Relaxed structures from a DFT study of interstitial H near the interface of amorphous HfO2 on amorphous InGa3Zn2O8

They can include metastable forms and reference structures, such as a clean host or a free molecule. Learned potentials proposed many of the starting structures, and made any amorphous part.

A periodic cell (Ga30HHf40In10O160Zn20, charge -1), relaxed in r2SCAN:
261
Lattice="11 0 0 0 11 0 0 0 25.96" pbc="T T T"
Ga 0.878 4.831 0.184
O 0.645 1.323 0.368
Ga 1.84 9.343 0.539
O 4.282 10.987 0.639
O 4.538 5.733 0.712
O 0.591 8.011 0.77
O 10.288 5.808 0.94
O 3.484 8.454 0.895
Zn 4.781 1.883 0.987
In 9.745 2.434 1.081
O 7.692 9.974 1.298
Zn 7.294 0.861 1.702
O 1.859 5.491 1.659
O 7.189 5.853 1.704
Zn 7.08 7.967 1.755
In 9.796 9.844 1.792
O 1.054 10.349 1.918
Ga 1.414 1.287 2.126
O 6.252 2.607 2.119
Zn 5.743 4.549 2.104
Ga 4.518 9.773 2.079
O 3.168 2.018 2.163
Ga 0.556 6.769 2.242
O 9.05 7.79 2.217
O 0.596 3.036 2.365
O 9.353 0.864 2.462
O 8.916 3.719 2.545
Ga 8.919 5.594 2.486
In 3.508 6.75 2.46
Zn 2.643 3.828 2.688
O 5.265 8.079 2.851
O 5.774 0.052 2.96
O 1.756 7.853 3.12
O 4.255 4.877 3.36
O 10.612 5.83 3.543
O 3.361 10.164 3.466
Zn 7.593 2.822 3.632
Zn 4.066 1.005 3.708
Ga 1.533 9.655 3.714
Ga 0.163 4.079 3.868
O 10.326 9.626 3.962
O 1.196 0.758 4.058
O 8.217 6.065 4.27
In 9.09 7.95 4.364
Ga 6.767 10.653 4.437
In 10.107 0.808 4.51
O 1.899 4.247 4.55
Ga 5.482 7.894 4.711
O 7.156 8.891 4.697
O 8.025 0.997 4.913
O 3.49 6.862 4.865
O 10.221 2.997 5.022
O 6.619 3.581 5.062
O 3.721 2.037 5.231
Ga 3.476 5.013 5.156
Ga 7.241 5.2 5.533
O 1.625 9.234 5.553
O 5.935 6.455 5.719
O 5.87 0.225 5.946
In 1.923 1.393 6.011
Ga 2.785 7.975 6.126
Zn 5.106 2.93 6.163
O 4.583 8.683 6.336
O 10.858 0.403 6.578
O 9.566 8.127 6.559
Ga 7.441 1.087 6.749
Zn 0.165 9.44 6.727
Ga 10.409 3.479 6.788
O 4.093 4.535 6.848
H 8.852 8.759 6.792
Ga 4.727 10.385 7.092
O 10.505 5.29 7.163
O 1.07 2.832 7.296
O 7.899 5.175 7.291
O 3.014 0.037 7.362
Zn 5.649 7.218 7.426
O 6.313 2.305 7.571
O 9.1 2.354 7.588
Ga 9.069 6.573 7.707
O 2.022 7.437 7.715
O 8.345 10.713 7.734
Ga 9.916 0.681 8.223
O 7.419 7.684 8.21
Zn 0.928 5.86 8.252
O 5.773 10.429 8.601
In 7.664 3.588 8.696
O 0.4 9.821 8.685
Ga 4.188 4.647 8.784
O 4.537 6.652 8.901
Ga 7.412 9.448 8.901
Ga 2.211 10.366 8.893
Zn 1.727 2.666 9.026
Zn 5.435 1.51 9.172
O 3.747 2.847 9.153
O 10.194 6.892 9.235
Ga 2.835 7.396 9.456
O 5.985 4.6 9.633
O 2.346 5.457 9.594
O 3.456 9.187 9.584
O 1.928 0.793 9.975
Ga 10.714 8.697 10.04
O 9.882 1.018 10.073
O 7.149 2.022 10.093
In 6.291 6.626 10.222
O 8.929 9.342 10.156
O 8.85 4.151 10.48
O 6.399 8.829 10.5
O 1.336 7.837 10.622
Ga 9.54 5.867 10.709
Ga 4.837 9.883 10.711
O 4.83 0.702 10.807
O 1.106 3.144 10.78
Ga 8.272 0.909 11.035
Zn 0.473 0.455 11.157
In 3.3 2.001 11.206
O 8.127 6.862 11.195
Ga 1.825 4.813 11.404
Zn 7.168 3.455 11.542
O 3.52 4.033 11.695
O 10.971 5.336 11.71
Ga 7.938 8.794 11.71
O 5.055 6.694 11.905
O 0.085 9.616 11.877
In 10.232 3.134 12.012
O 7.661 10.663 12.244
O 4.497 9.366 12.424
O 8.297 2.091 12.524
Ga 4.707 5.065 12.542
Ga 1.134 8.049 12.511
O 10.956 1.298 12.847
O 2.104 6.335 12.843
O 2.793 0.946 12.936
O 6.217 4.13 12.988
Zn 5.682 8.062 13.221
O 1.285 3.735 13.355
O 10.585 7.419 13.427
O 7.584 8.231 13.407
Zn 10.351 10.406 13.479
Zn 3.434 10.236 13.65
O 9.701 4.192 13.816
Hf 0.242 5.522 13.877
Hf 7.398 0.806 14.095
Hf 1.546 1.957 14.102
O 2.097 8.629 14.085
O 4.281 5.238 14.395
Zn 8.922 7.457 14.552
O 5.713 2.022 14.712
Hf 3.167 6.925 14.717
O 8.903 10.673 14.751
Hf 5.729 4.016 15.046
O 4.907 7.941 14.996
O 0.507 10.78 15.069
O 8.456 2.137 15.349
O 6.103 10.611 15.283
O 1.652 5.672 15.376
O 3.023 2.445 15.507
O 3.286 10.583 15.548
O 7.318 5.066 15.595
O 10.062 5.955 15.623
O 0.396 2.183 15.772
Hf 9.123 4.089 15.807
Hf 9.929 0.847 16.113
Hf 4.59 0.989 16.12
O 7.941 7.882 16.172
Hf 1.556 9.461 16.16
Hf 6.157 8.864 16.435
O 2.687 7.668 16.614
O 10.982 8.113 16.714
O 5.4 3.938 17.033
O 10.952 4.119 17.055
Hf 0.679 6.212 17.085
Hf 1.821 2.99 17.155
O 10.107 10.385 17.512
O 5.941 1.203 17.616
O 5.469 7.183 17.564
O 8.431 4.269 17.72
Hf 6.844 5.628 17.801
Hf 9.127 8.495 17.751
O 9.509 1.833 17.891
O 3.487 1.874 17.899
O 4.933 9.71 17.936
O 7.484 9.7 17.911
O 2.139 10.095 17.905
O 2.181 4.825 18.016
Hf 3.677 8.078 18.438
O 1.032 1.78 18.569
O 8.233 6.843 18.683
Hf 5.274 2.841 18.802
Hf 10.049 3.646 18.897
O 10.747 5.764 18.905
O 1.649 7.512 18.99
Hf 6.405 10.94 19.225
Hf 10.072 0.422 19.26
Hf 2.668 0.499 19.325
O 6.065 4.772 19.417
O 10.133 8.436 19.548
O 3.831 6.457 19.682
O 6.916 2.093 19.791
Hf 1.78 5.621 19.924
O 4.625 0.929 19.994
O 3.248 9.417 20.097
O 8.361 10.808 20.123
O 0.773 10.788 20.187
O 0.722 3.903 20.318
O 8.846 4.525 20.256
O 4.18 3.44 20.429
Hf 9.464 6.496 20.443
O 9.843 2.087 20.47
Hf 0.967 8.769 20.519
O 6.141 9.743 20.936
O 2.357 1.612 21.131
Hf 4.745 5.317 21.179
Hf 7.623 3.244 21.283
O 0.411 6.785 21.267
O 8.052 7.681 21.304
Hf 0.55 2.297 21.531
O 2.656 5.577 21.748
Hf 8.111 9.621 21.805
Hf 4.368 9.038 21.862
O 10.274 9.467 21.924
Hf 4.209 2.006 21.997
O 6.646 4.892 21.973
O 5.3 7.174 22.011
O 2.28 8.431 22.156
O 6.23 2.129 22.49
O 9.146 5.711 22.455
O 4.22 10.957 22.507
O 8.7 2.816 22.944
O 4.252 3.969 22.897
Hf 7.248 6.666 22.939
O 0.471 3.48 23.121
Hf 1.628 6.749 23.079
O 0.43 0.929 23.221
O 7.224 8.693 23.486
O 8.681 10.755 23.479
Hf 10.673 10.14 23.737
Hf 9.647 4.392 23.884
O 0.302 8.182 23.947
O 3.168 1.708 24.004
O 4.287 8.918 24.003
Hf 7.109 2.191 24.396
O 5.806 5.952 24.446
O 3.111 6.356 24.395
O 0.314 5.78 24.512
Hf 3.922 10.856 24.546
O 6.071 0.301 24.662
Hf 1.27 2.173 24.655
O 8.491 6.527 24.721
Hf 4.152 4.474 24.786
O 1.92 10.272 24.927
O 8.032 3.912 25.074
Hf 7.504 9.965 25.14
Hf 4.647 7.448 25.345
O 5.427 2.989 25.384
Hf 10.188 7.351 25.405
O 10.68 3.482 25.511
O 2.337 3.813 25.455
O 9.617 9.411 25.5
Zn 7.189 5.468 25.807
O 8.224 1.257 25.851
O 6.307 8.378 25.935

A periodic cell (Ga30HHf40In10O160Zn20, charge +1), relaxed in r2SCAN:
261
Lattice="11 0 0 0 11 0 0 0 25.96" pbc="T T T"
O 6.254 8.435 0.011
Ga 0.826 4.905 0.14
O 0.58 1.328 0.341
Ga 1.801 9.377 0.547
O 4.293 0.008 0.665
O 4.503 5.794 0.719
O 10.232 5.875 0.942
O 0.491 8.107 0.868
O 3.439 8.483 0.947
Zn 4.765 1.908 0.981
In 9.705 2.485 1.079
O 7.662 10.033 1.302
O 1.797 5.581 1.62
Zn 7.273 0.911 1.707
O 7.15 5.876 1.675
Zn 7.03 8.031 1.785
In 9.751 9.863 1.796
O 1.013 10.389 1.931
Zn 5.69 4.575 1.974
Ga 1.367 1.293 2.084
O 3.112 2.037 2.126
Ga 4.488 9.806 2.117
O 6.247 2.65 2.161
O 0.521 3.03 2.301
Ga 0.512 6.815 2.286
O 8.962 7.841 2.318
O 9.322 0.903 2.473
Zn 2.481 3.859 2.488
Ga 8.841 5.717 2.503
In 3.505 6.793 2.452
O 8.96 3.805 2.668
O 5.266 8.115 2.928
O 5.737 0.106 2.98
O 4.16 4.797 3.205
O 1.729 7.861 3.232
O 3.302 10.24 3.467
O 10.51 5.895 3.562
Zn 4.028 1.088 3.68
Zn 7.494 2.997 3.682
Ga 1.471 9.714 3.712
Ga 10.944 4.074 3.755
O 10.293 9.687 3.977
O 1.145 0.79 4.065
O 8.042 6.169 4.275
O 1.712 4.277 4.385
Ga 6.724 10.71 4.445
In 10.052 0.83 4.502
In 9.08 7.99 4.475
O 7.162 8.976 4.749
O 3.619 6.776 4.807
Ga 5.569 7.909 4.808
O 7.98 1.056 4.942
Ga 3.333 4.88 4.883
O 10.207 2.962 5.033
O 3.663 2.137 5.21
O 6.534 3.756 5.151
O 1.578 9.334 5.579
Ga 7.298 5.309 5.68
O 5.792 0.316 5.93
Ga 2.746 8.016 5.87
In 1.94 1.254 5.983
O 6.077 6.647 6.096
O 4.473 8.785 6.112
Zn 5.027 2.989 6.221
O 9.818 7.876 6.422
O 10.842 0.401 6.597
Ga 7.345 1.107 6.745
O 3.737 4.605 6.678
Zn 10.981 9.386 6.668
Ga 10.542 3.396 6.769
Ga 4.713 10.335 7.044
O 0.013 5.125 7.127
Zn 4.541 6.355 7.185
O 1.244 2.777 7.287
O 8.289 5.184 7.278
O 3.035 0.046 7.377
H 6.926 7.497 7.396
Ga 9.721 6.412 7.506
O 2.477 7.089 7.483
O 6.337 2.421 7.562
O 9.216 2.414 7.63
Zn 1.889 5.081 7.589
O 8.295 10.823 7.742
Ga 9.884 0.712 8.205
O 7.325 7.723 8.263
O 5.769 10.465 8.525
O 0.475 9.672 8.599
In 7.777 3.605 8.696
Ga 7.409 9.504 8.846
Ga 2.234 10.252 8.852
Zn 1.808 2.508 9.047
O 4.543 6.421 9.112
Zn 5.509 1.458 9.18
O 3.857 2.79 9.197
O 10.211 6.893 9.22
Ga 2.755 7.252 9.419
O 3.494 9.047 9.465
O 2.355 5.327 9.617
Ga 4.259 4.544 9.67
O 6.2 4.564 9.87
O 1.973 0.667 9.959
O 9.955 0.996 10.04
O 7.227 1.974 10.023
Ga 10.704 8.632 9.958
In 6.418 6.728 10.106
O 8.946 9.367 10.071
O 8.955 4.126 10.438
O 6.444 8.903 10.481
O 1.349 7.817 10.583
Ga 9.615 5.855 10.656
Ga 4.801 9.804 10.688
O 4.845 0.626 10.796
O 1.304 3.028 10.822
Ga 8.335 0.912 11.018
Zn 0.504 0.377 11.14
In 3.317 1.911 11.241
O 8.22 6.885 11.158
Zn 7.215 3.499 11.507
O 3.745 4.126 11.525
Ga 1.855 4.756 11.476
O 10.997 5.238 11.698
Ga 8.005 8.815 11.676
O 5.233 6.702 11.861
O 0.066 9.565 11.851
In 10.269 3.112 12.012
O 7.761 10.671 12.234
O 4.423 9.271 12.38
O 8.34 2.118 12.477
Ga 1.148 8.023 12.481
Ga 4.868 5.133 12.594
O 0.016 1.286 12.8
O 2.144 6.313 12.802
O 2.864 0.925 12.98
O 6.291 4.088 13.032
Zn 5.737 8.084 13.201
O 1.435 3.74 13.3
O 10.603 7.357 13.374
O 7.638 8.251 13.371
Zn 10.38 10.403 13.47
Zn 3.47 10.179 13.671
O 9.807 4.119 13.848
Hf 0.28 5.502 13.88
Hf 7.426 0.814 14.097
Hf 1.583 1.946 14.11
O 2.083 8.601 14.07
O 4.311 5.24 14.379
Zn 8.941 7.441 14.537
O 5.729 2.014 14.735
Hf 3.188 6.94 14.72
O 8.941 10.689 14.742
O 4.933 7.947 14.965
O 0.558 10.824 15.04
Hf 5.749 4 15.079
O 8.466 2.142 15.339
O 6.133 10.606 15.251
O 1.68 5.667 15.374
O 3.044 2.429 15.507
O 3.306 10.55 15.547
O 7.343 5.056 15.604
O 10.079 5.952 15.601
O 0.407 2.232 15.745
Hf 9.148 4.087 15.828
Hf 9.96 0.868 16.102
Hf 4.604 0.965 16.13
O 7.963 7.887 16.157
Hf 1.551 9.472 16.171
Hf 6.18 8.868 16.428
O 2.704 7.687 16.606
O 10.991 8.111 16.699
O 5.406 3.985 17.058
O 10.966 4.138 17.07
Hf 0.691 6.215 17.086
Hf 1.839 3.01 17.156
O 10.155 10.397 17.485
O 5.961 1.234 17.607
O 5.487 7.206 17.56
O 8.449 4.29 17.74
Hf 9.141 8.511 17.74
Hf 6.856 5.64 17.816
O 3.503 1.888 17.894
O 9.528 1.854 17.872
O 4.945 9.747 17.903
O 7.505 9.723 17.888
O 2.149 10.105 17.906
O 2.191 4.846 18.019
Hf 3.69 8.105 18.436
O 1.052 1.799 18.554
O 8.244 6.87 18.691
Hf 5.277 2.859 18.809
Hf 10.064 3.669 18.915
O 10.758 5.792 18.915
O 1.662 7.54 18.993
Hf 10.078 0.436 19.242
Hf 6.417 10.965 19.208
Hf 2.684 0.519 19.319
O 6.109 4.775 19.448
O 10.139 8.472 19.544
O 3.843 6.47 19.664
O 6.922 2.117 19.794
Hf 1.786 5.648 19.926
O 4.637 0.961 19.989
O 3.27 9.447 20.092
O 8.365 10.833 20.108
O 0.778 10.819 20.186
O 0.743 3.922 20.325
O 8.879 4.555 20.296
O 9.874 2.098 20.445
O 4.183 3.475 20.434
Hf 9.461 6.54 20.453
Hf 0.969 8.804 20.51
O 6.135 9.781 20.915
O 2.372 1.621 21.126
Hf 4.735 5.359 21.183
Hf 7.581 3.309 21.268
O 0.403 6.824 21.277
O 8.053 7.734 21.319
Hf 0.566 2.299 21.515
O 2.659 5.637 21.753
Hf 8.094 9.676 21.803
Hf 4.375 9.091 21.864
O 10.26 9.503 21.939
Hf 4.205 2.043 22
O 6.627 4.951 21.997
O 5.279 7.222 22.005
O 2.273 8.487 22.151
O 4.239 0.005 22.529
O 6.213 2.187 22.506
O 9.121 5.779 22.504
O 8.688 2.832 22.907
O 4.227 4.005 22.906
Hf 7.217 6.738 22.943
O 0.482 3.493 23.112
Hf 1.619 6.815 23.073
O 0.436 0.958 23.221
O 7.116 8.784 23.457
O 8.66 10.792 23.498
Hf 10.652 10.19 23.743
Hf 9.668 4.378 23.814
O 3.165 1.754 24.03
O 0.331 8.253 23.997
O 4.25 8.961 24.016
Hf 7.09 2.268 24.398
O 3.07 6.39 24.419
O 0.272 5.832 24.49
O 5.763 6.01 24.452
Hf 3.922 10.901 24.562
O 6.073 0.374 24.7
Hf 1.257 2.204 24.66
Hf 4.113 4.522 24.78
O 8.407 6.768 24.75
O 8.021 4.02 25.002
O 1.931 10.327 24.966
Hf 7.471 9.986 25.129
Hf 4.614 7.497 25.345
O 5.417 3.068 25.437
Hf 10.164 7.402 25.403
O 10.651 3.53 25.506
O 2.307 3.854 25.492
O 9.588 9.469 25.52
Zn 7.205 5.571 25.766
O 8.201 1.387 25.891

A periodic cell (Ga30HHf40In10O160Zn20, charge +1), relaxed in r2SCAN:
261
Lattice="11 0 0 0 11 0 0 0 25.96" pbc="T T T"
O 6.247 8.422 0.005
Ga 0.883 4.842 0.154
O 0.645 1.33 0.395
Ga 1.821 9.373 0.546
O 4.532 5.748 0.743
O 4.287 10.994 0.662
O 10.293 5.832 0.934
O 0.482 8.121 0.85
O 3.449 8.46 0.911
Zn 4.783 1.889 0.973
In 9.771 2.435 1.088
O 7.716 9.972 1.297
O 1.847 5.508 1.647
Zn 7.299 0.856 1.68
O 7.19 5.841 1.704
Zn 7.069 7.963 1.731
In 9.813 9.823 1.774
Zn 5.707 4.56 2.044
O 1.084 10.378 1.963
Ga 1.432 1.295 2.135
O 6.242 2.616 2.135
Ga 4.519 9.771 2.077
O 3.181 2.025 2.185
Ga 0.552 6.782 2.238
O 9.008 7.773 2.252
O 0.613 3.033 2.39
In 3.504 6.75 2.449
O 9.373 0.855 2.47
Ga 8.922 5.617 2.477
O 8.953 3.735 2.562
Zn 2.625 3.841 2.679
O 5.259 8.079 2.864
O 5.798 0.053 2.959
O 1.763 7.848 3.133
O 4.245 4.871 3.367
O 10.613 5.845 3.544
O 3.396 10.164 3.501
Zn 7.572 2.886 3.595
Zn 4.095 1.017 3.701
Ga 1.572 9.652 3.717
Ga 0.147 4.089 3.864
O 10.295 9.618 3.978
O 1.198 0.753 4.097
O 8.235 6.052 4.303
In 9.064 7.951 4.363
Ga 6.771 10.639 4.434
In 10.106 0.802 4.495
O 1.883 4.251 4.568
Ga 5.463 7.876 4.715
O 7.139 8.881 4.732
O 8.043 0.949 4.939
O 3.505 6.863 4.872
O 10.233 2.986 5.026
O 6.655 3.556 5.098
Ga 3.466 5.01 5.146
O 3.724 2.028 5.241
Ga 7.241 5.194 5.545
O 1.621 9.222 5.554
O 5.936 6.444 5.726
O 5.853 0.227 5.928
In 1.927 1.391 6.003
Ga 2.782 7.966 6.124
Zn 5.106 2.928 6.165
O 4.577 8.675 6.342
O 10.847 0.387 6.579
O 9.571 8.097 6.55
Ga 7.423 1.067 6.741
Zn 0.157 9.428 6.713
Ga 10.412 3.462 6.784
O 4.091 4.533 6.836
H 8.844 8.705 6.792
Ga 4.722 10.381 7.078
O 10.511 5.258 7.196
O 3.006 0.025 7.345
O 1.058 2.786 7.3
O 7.912 5.165 7.299
Zn 5.653 7.213 7.428
O 6.315 2.291 7.567
O 9.097 2.35 7.58
Ga 9.071 6.56 7.716
O 2.018 7.419 7.703
O 8.338 10.706 7.722
Ga 9.901 0.676 8.2
O 7.435 7.69 8.165
Zn 0.919 5.857 8.281
O 5.782 10.424 8.57
In 7.661 3.572 8.696
O 0.406 9.792 8.664
Ga 4.181 4.647 8.773
O 4.533 6.656 8.89
Ga 7.408 9.436 8.885
Ga 2.208 10.354 8.881
Zn 1.742 2.671 9.021
O 3.75 2.847 9.133
Zn 5.435 1.514 9.171
O 10.189 6.884 9.229
Ga 2.83 7.388 9.446
O 5.981 4.609 9.577
O 2.353 5.447 9.584
O 3.456 9.178 9.556
O 1.917 0.788 9.941
O 9.887 0.988 10.033
Ga 10.714 8.7 10.041
O 7.149 2.018 10.091
O 8.923 9.326 10.128
In 6.265 6.61 10.236
O 8.842 4.15 10.448
O 6.391 8.816 10.466
O 1.333 7.822 10.602
Ga 9.532 5.857 10.715
Ga 4.831 9.871 10.703
O 4.798 0.688 10.767
O 1.114 3.139 10.762
Ga 8.292 0.912 11.024
Zn 0.481 0.446 11.14
In 3.284 1.992 11.208
O 8.113 6.857 11.155
Ga 1.829 4.796 11.426
Zn 7.2 3.446 11.562
O 3.532 4.02 11.673
O 10.961 5.316 11.695
Ga 7.929 8.795 11.691
O 0.076 9.595 11.846
O 5.029 6.683 11.899
In 10.254 3.135 12.039
O 7.657 10.66 12.208
O 4.509 9.36 12.412
O 8.33 2.087 12.503
Ga 1.131 8.023 12.5
Ga 4.7 5.052 12.554
O 10.948 1.273 12.807
O 2.099 6.304 12.821
O 2.768 0.913 12.907
O 6.227 4.139 12.971
Zn 5.684 8.05 13.221
O 1.262 3.701 13.329
O 10.573 7.396 13.396
O 7.59 8.212 13.378
Zn 10.364 10.396 13.469
Zn 3.434 10.214 13.645
O 9.686 4.196 13.814
Hf 0.239 5.51 13.883
Hf 7.39 0.793 14.095
Hf 1.53 1.912 14.109
O 2.092 8.609 14.059
O 4.29 5.228 14.397
Zn 8.912 7.426 14.55
O 5.703 2.021 14.701
Hf 3.17 6.919 14.722
O 8.914 10.668 14.726
Hf 5.755 4.013 15.05
O 4.908 7.934 14.985
O 0.543 10.826 15.041
O 8.431 2.126 15.339
O 6.111 10.606 15.263
O 1.654 5.659 15.372
O 2.991 2.408 15.495
O 3.291 10.56 15.536
O 7.345 5.056 15.596
O 10.07 5.941 15.621
O 0.336 2.237 15.736
Hf 9.146 4.063 15.827
Hf 9.922 0.851 16.101
Hf 4.586 0.979 16.116
O 7.942 7.869 16.165
Hf 1.546 9.466 16.163
Hf 6.161 8.861 16.433
O 2.685 7.674 16.603
O 10.983 8.107 16.696
O 5.401 3.953 17.025
Hf 1.814 2.996 17.148
O 10.96 4.129 17.079
Hf 0.687 6.211 17.091
O 10.138 10.383 17.485
O 5.946 1.214 17.599
O 5.474 7.191 17.559
O 8.44 4.275 17.733
Hf 9.133 8.495 17.741
Hf 6.856 5.636 17.799
O 9.509 1.838 17.874
O 3.492 1.88 17.886
O 4.935 9.724 17.915
O 7.497 9.711 17.884
O 2.141 10.089 17.9
O 2.19 4.825 18.016
Hf 3.68 8.085 18.434
O 1.037 1.775 18.546
O 8.241 6.852 18.689
Hf 5.275 2.848 18.791
Hf 10.054 3.651 18.914
O 10.754 5.769 18.919
O 1.653 7.513 18.985
Hf 10.074 0.42 19.241
Hf 6.41 10.948 19.204
Hf 2.679 0.5 19.313
O 6.083 4.773 19.417
O 10.136 8.445 19.54
O 3.838 6.463 19.674
O 6.918 2.102 19.785
Hf 1.785 5.62 19.924
O 4.634 0.936 19.983
O 3.257 9.425 20.089
O 8.361 10.811 20.107
O 0.773 10.799 20.184
O 0.739 3.894 20.323
O 8.869 4.536 20.294
O 9.863 2.081 20.449
O 4.188 3.446 20.425
Hf 9.465 6.512 20.454
Hf 0.968 8.778 20.508
O 6.135 9.743 20.904
O 2.375 1.596 21.125
Hf 4.75 5.329 21.168
Hf 7.604 3.26 21.274
O 0.41 6.794 21.274
O 8.051 7.69 21.32
Hf 0.568 2.271 21.515
O 2.665 5.594 21.748
Hf 8.09 9.636 21.791
Hf 4.375 9.048 21.855
O 10.261 9.462 21.923
Hf 4.221 2.009 21.985
O 6.644 4.911 21.98
O 5.288 7.182 22.016
O 2.282 8.446 22.144
O 6.234 2.144 22.503
O 9.139 5.745 22.521
O 4.254 10.965 22.518
O 8.716 2.791 22.911
O 4.25 3.969 22.892
Hf 7.23 6.691 22.953
O 0.509 3.455 23.116
Hf 1.634 6.77 23.068
O 0.434 0.926 23.224
O 7.135 8.739 23.457
O 8.662 10.76 23.476
Hf 10.656 10.149 23.723
Hf 9.697 4.337 23.823
O 3.189 1.715 24.012
O 0.342 8.211 23.977
O 4.254 8.922 24.009
Hf 7.121 2.219 24.397
O 3.09 6.347 24.417
O 0.303 5.79 24.499
O 5.784 5.966 24.465
Hf 3.944 10.865 24.55
O 6.089 0.329 24.705
Hf 1.29 2.15 24.662
Hf 4.147 4.475 24.767
O 8.413 6.732 24.776
O 8.043 3.98 24.998
O 1.935 10.324 24.959
Hf 7.495 9.945 25.121
Hf 4.616 7.456 25.342
O 5.443 3.018 25.408
Hf 10.185 7.36 25.389
O 10.688 3.486 25.509
O 2.342 3.805 25.467
O 9.608 9.441 25.489
Zn 7.217 5.508 25.79
O 8.236 1.336 25.887
